Relaxed point defects in CaZnOS (P63mc)

Each is one defect in a periodic cell, named by the atoms that it adds and removes. Nearby atoms may have rearranged, and its site needn't be the most stable one. Unless it was free, the lattice is the bulk crystal's, which may come from another functional.

N in place of one S atom (Ca14NO14S13Zn14, charge -1), relaxed in r2SCAN:
56
Lattice="-7.5003 -6.4954 0 -9.3753 3.2477 0 0 0 -11.3339" pbc="T T T"
Ca -11.217 -4.33 -11.261
Ca -13.162 -1.063 -11.264
Ca -9.379 -1.133 -11.265
Ca -5.635 -1.12 -11.275
Ca -1.835 -1.068 -11.271
Ca -7.523 2.186 -11.268
O -7.495 -6.424 -10.552
O -9.307 -3.299 -10.556
O -5.699 -3.287 -10.558
O -13.115 -3.245 -10.637
O -11.25 -0.003 -10.635
O -7.511 0.002 -10.637
O -3.75 -0.022 -10.635
Zn -13.092 -3.242 -8.724
Zn -11.251 -0.007 -8.725
Zn -7.525 0.022 -8.724
Zn -3.763 -0.039 -8.722
Zn -7.493 -6.09 -8.637
Zn -9.014 -3.469 -8.641
Zn -5.985 -3.461 -8.642
S -11.208 -4.336 -7.855
S -9.376 -1.125 -7.851
S -5.654 -1.121 -7.855
S -7.511 2.202 -7.85
S -13.155 -1.067 -7.846
S -1.841 -1.071 -7.85
N -7.494 -4.336 -7.691
Ca -9.295 -5.377 -5.828
Ca -7.505 -2.257 -5.821
Ca -15.079 -2.119 -5.825
Ca -11.272 -2.169 -5.717
Ca -3.739 -2.151 -5.708
Ca -9.366 1.061 -5.713
Ca -5.621 1.077 -5.721
O -9.389 -3.252 -4.996
O -13.172 -3.231 -5.021
O -5.62 -3.242 -4.996
O -11.249 -0.007 -4.969
O -7.495 -0.049 -5.019
O -3.706 0.025 -5.018
O -9.37 3.234 -4.994
Zn -9.388 -3.252 -3.098
Zn -13.144 -3.248 -3.119
Zn -5.623 -3.241 -3.098
Zn -11.241 -0.015 -3.06
Zn -7.49 -0.009 -3.117
Zn -3.745 0.007 -3.116
Zn -9.372 3.24 -3.097
S -5.626 1.079 -2.16
S -9.378 -5.425 -2.148
S -14.999 -2.166 -2.147
S -11.262 -2.186 -2.135
S -7.509 -2.168 -2.149
S -3.752 -2.167 -2.144
S -9.367 1.077 -2.139
Ca -7.501 -4.341 -0.106

N in place of one S atom (Ca14NO14S13Zn14, charge +1), relaxed in r2SCAN:
56
Lattice="-7.5003 -6.4954 0 -9.3753 3.2477 0 0 0 -11.3339" pbc="T T T"
Ca -11.188 -4.322 -11.205
O -5.601 -3.251 -10.652
O -9.243 -3.177 -10.741
O -11.264 -0.036 -10.677
O -7.509 0.052 -10.651
O -7.549 -6.411 -10.572
O -13.126 -3.229 -10.646
O -3.755 -0.049 -10.625
Zn -8.952 -3.03 -8.898
Zn -5.255 -3 -8.856
Zn -13.51 -3.055 -8.846
Zn -11.215 -0.073 -8.79
Zn -7.563 0.126 -8.762
Zn -8.001 -6.182 -8.738
Zn -3.707 -0.111 -8.72
S -10.629 -4.517 -7.86
N -8.779 -4.606 -7.777
S -1.92 -1.267 -7.76
S -13.16 -1.097 -7.761
S -9.349 -1.069 -7.809
S -5.692 -1.047 -7.806
S -7.575 2.254 -7.784
Ca -11.177 -2.192 -5.699
Ca -9.374 1.079 -5.665
Ca -5.6 1.062 -5.669
Ca -14.932 -2.236 -5.567
Ca -3.738 -2.181 -5.606
Ca -7.527 -2.149 -5.635
Ca -9.347 -5.42 -5.537
O -13.029 -3.282 -4.979
O -5.658 -3.286 -5.025
O -11.229 -0.043 -4.966
O -7.481 0.02 -4.971
O -9.331 3.228 -4.955
O -9.353 -3.228 -4.916
O -3.769 -0.024 -4.944
Zn -13.044 -3.266 -3.072
Zn -5.63 -3.241 -3.118
Zn -11.233 -0.025 -3.07
Zn -7.474 0.049 -3.07
Zn -9.369 3.241 -3.057
Zn -9.359 -3.238 -3.027
Zn -3.766 0.009 -3.048
S -14.962 -2.173 -2.205
S -3.75 -2.182 -2.19
S -7.465 -2.137 -2.184
S -9.372 -5.423 -2.148
S -11.226 -2.174 -2.111
S -9.372 1.088 -2.141
S -5.613 1.101 -2.107
Ca -7.451 -4.323 -0.16
Ca -13.095 -1.085 -0.151
Ca -9.356 -1.038 -0.108
Ca -5.647 -1.039 -0.072
Ca -1.877 -1.098 -0.031
Ca -7.557 2.205 -0.014

N in place of one S atom (Ca14NO14S13Zn14, charge +3, atomic moments summing to 1.5 μB), loosely relaxed in r2SCAN:
56
Lattice="-7.5003 -6.4954 0 -9.3753 3.2477 0 0 0 -11.3339" pbc="T T T"
O -9.421 -3.263 -10.656
O -5.67 -3.293 -10.735
O -13.128 -3.261 -10.627
O -11.255 -0.032 -10.588
O -7.509 0.031 -10.623
O -3.787 -0.032 -10.636
O -0.076 -0.017 -10.645
N -6.297 -3.619 -9.67
Zn -9.77 -3.036 -8.855
Zn -3.718 0.032 -8.753
Zn -9.41 2.815 -8.845
Zn -13.148 -3.334 -8.743
Zn -11.205 0.015 -8.698
Zn -7.539 0.016 -8.739
Zn -5.246 -3.029 -8.092
S -11.233 -4.35 -7.75
S -9.334 -1.107 -7.754
S -7.52 2.207 -7.756
S -13.013 -1.182 -7.695
S -1.905 -1.062 -7.741
S -5.646 -0.937 -7.686
Ca -11.205 -2.169 -5.559
Ca -9.391 1.113 -5.614
Ca -9.448 -5.452 -5.517
Ca -14.94 -2.24 -5.496
Ca -3.713 -2.177 -5.476
Ca -7.523 -2.052 -5.492
Ca -5.625 1.098 -5.534
O -7.514 -6.463 -4.963
O -9.324 -3.275 -4.965
O -5.671 -3.276 -5.037
O -13.068 -3.251 -4.891
O -11.215 -0.005 -4.907
O -3.793 -0.029 -4.888
O -7.529 0.081 -4.891
Zn -9.366 -3.272 -3.065
Zn -5.675 -3.275 -3.111
Zn -9.387 3.233 -3.061
Zn -13.104 -3.235 -3.001
Zn -11.231 -0.009 -3.018
Zn -7.55 0.037 -3
Zn -3.818 -0.048 -2.997
S -9.427 -5.451 -2.185
S -7.505 -2.173 -2.15
S -15.018 -2.164 -2.143
S -11.216 -2.182 -2.128
S -3.803 -2.227 -2.136
S -9.406 1.103 -2.091
S -5.658 1.092 -2.115
Ca -7.741 -4.463 -0.21
Ca -11.298 -4.373 -0.076
Ca -12.986 -1.187 -0.114
Ca -9.361 -1.061 -0.054
Ca -1.945 -1.145 -0.07
Ca -5.667 -0.938 -0.123
Ca -7.521 2.187 -0.056

N in place of one S atom (Ca14NO14S13Zn14, atomic moments summing to 0.7 μB), loosely relaxed in r2SCAN:
56
Lattice="-7.5003 -6.4954 0 -9.3753 3.2477 0 0 0 -11.3339" pbc="T T T"
Ca -11.228 -4.333 -11.279
Ca -13.147 -1.067 -11.276
Ca -9.376 -1.11 -11.277
Ca -5.639 -1.1 -11.287
Ca -1.852 -1.069 -11.288
Ca -7.507 2.188 -11.281
O -7.497 -6.436 -10.589
O -9.321 -3.283 -10.591
O -5.683 -3.274 -10.586
O -13.109 -3.242 -10.608
O -11.249 0.005 -10.604
O -7.51 0.013 -10.606
O -3.754 -0.016 -10.609
Zn -7.495 -6.243 -8.68
Zn -9.157 -3.38 -8.682
Zn -5.852 -3.362 -8.676
Zn -13.09 -3.237 -8.704
Zn -11.254 -0.001 -8.701
Zn -7.52 0.028 -8.701
Zn -3.764 -0.026 -8.704
N -7.498 -4.329 -8.149
S -11.199 -4.335 -7.801
S -13.167 -1.064 -7.797
S -9.367 -1.119 -7.804
S -5.656 -1.114 -7.8
S -1.842 -1.051 -7.8
S -7.507 2.215 -7.802
Ca -9.421 -5.444 -5.652
Ca -14.954 -2.192 -5.658
Ca -11.231 -2.164 -5.689
Ca -3.76 -2.182 -5.677
Ca -7.502 -2.108 -5.657
Ca -9.381 1.098 -5.684
Ca -5.622 1.08 -5.683
O -7.499 -6.461 -4.984
O -13.093 -3.257 -4.96
O -9.345 -3.267 -4.989
O -5.659 -3.268 -4.99
O -11.247 -0.001 -4.962
O -7.506 0.033 -4.954
O -3.772 -0.023 -4.956
Zn -7.498 -6.488 -3.069
Zn -13.102 -3.261 -3.053
Zn -9.382 -3.254 -3.075
Zn -5.63 -3.241 -3.077
Zn -11.242 -0.006 -3.055
Zn -7.501 0.024 -3.047
Zn -3.776 -0.014 -3.049
S -9.392 -5.426 -2.158
S -14.985 -2.169 -2.157
S -7.506 -2.157 -2.157
S -11.241 -2.173 -2.122
S -3.757 -2.179 -2.131
S -9.38 1.094 -2.125
S -5.63 1.079 -2.104
Ca -7.5 -4.333 -0.111

N in place of one S atom (Ca14NO14S13Zn14, charge +2, atomic moments summing to 0.7 μB), relaxed in r2SCAN:
56
Lattice="-7.5003 -6.4954 0 -9.3753 3.2477 0 0 0 -11.3339" pbc="T T T"
Ca -11.207 -4.326 -11.277
O -9.26 -3.172 -10.741
O -11.262 -0.028 -10.666
O -7.529 0.045 -10.65
O -7.546 -6.411 -10.569
O -5.618 -3.251 -10.636
O -13.129 -3.234 -10.643
O -3.767 -0.038 -10.608
Zn -13.578 -3.012 -8.87
Zn -8.959 -2.898 -8.931
Zn -5.251 -2.993 -8.847
Zn -11.218 -0.086 -8.785
Zn -7.566 0.13 -8.769
Zn -3.729 -0.208 -8.722
Zn -0.372 0.104 -8.703
N -8.873 -4.66 -8.03
S -10.563 -4.575 -7.931
S -9.342 -1.056 -7.752
S -5.714 -1.046 -7.781
S -7.633 2.28 -7.791
S -1.931 -1.284 -7.726
S -13.161 -1.094 -7.746
Ca -11.179 -2.161 -5.649
Ca -3.753 -2.188 -5.587
Ca -9.387 1.093 -5.621
Ca -5.635 1.053 -5.622
Ca -9.369 -5.479 -5.467
Ca -14.913 -2.226 -5.53
Ca -7.508 -2.113 -5.539
O -13.015 -3.292 -4.985
O -9.345 -3.278 -4.967
O -5.657 -3.285 -5.015
O -16.831 -3.247 -4.956
O -11.239 -0.025 -4.952
O -7.505 0.048 -4.945
O -3.787 -0.022 -4.943
Zn -13.044 -3.264 -3.072
Zn -9.361 -3.255 -3.057
Zn -16.861 -3.245 -3.051
Zn -5.626 -3.245 -3.105
Zn -11.241 -0.011 -3.057
Zn -3.782 -0.007 -3.04
Zn -7.488 0.062 -3.045
S -9.379 -5.427 -2.168
S -14.958 -2.173 -2.204
S -3.758 -2.181 -2.172
S -7.48 -2.142 -2.21
S -11.219 -2.174 -2.141
S -9.384 1.103 -2.142
S -5.616 1.104 -2.111
Ca -7.462 -4.327 -0.164
Ca -9.37 -1.027 -0.152
Ca -13.1 -1.08 -0.147
Ca -5.662 -1.04 -0.077
Ca -1.885 -1.087 -0.038
Ca -7.553 2.196 -0.043
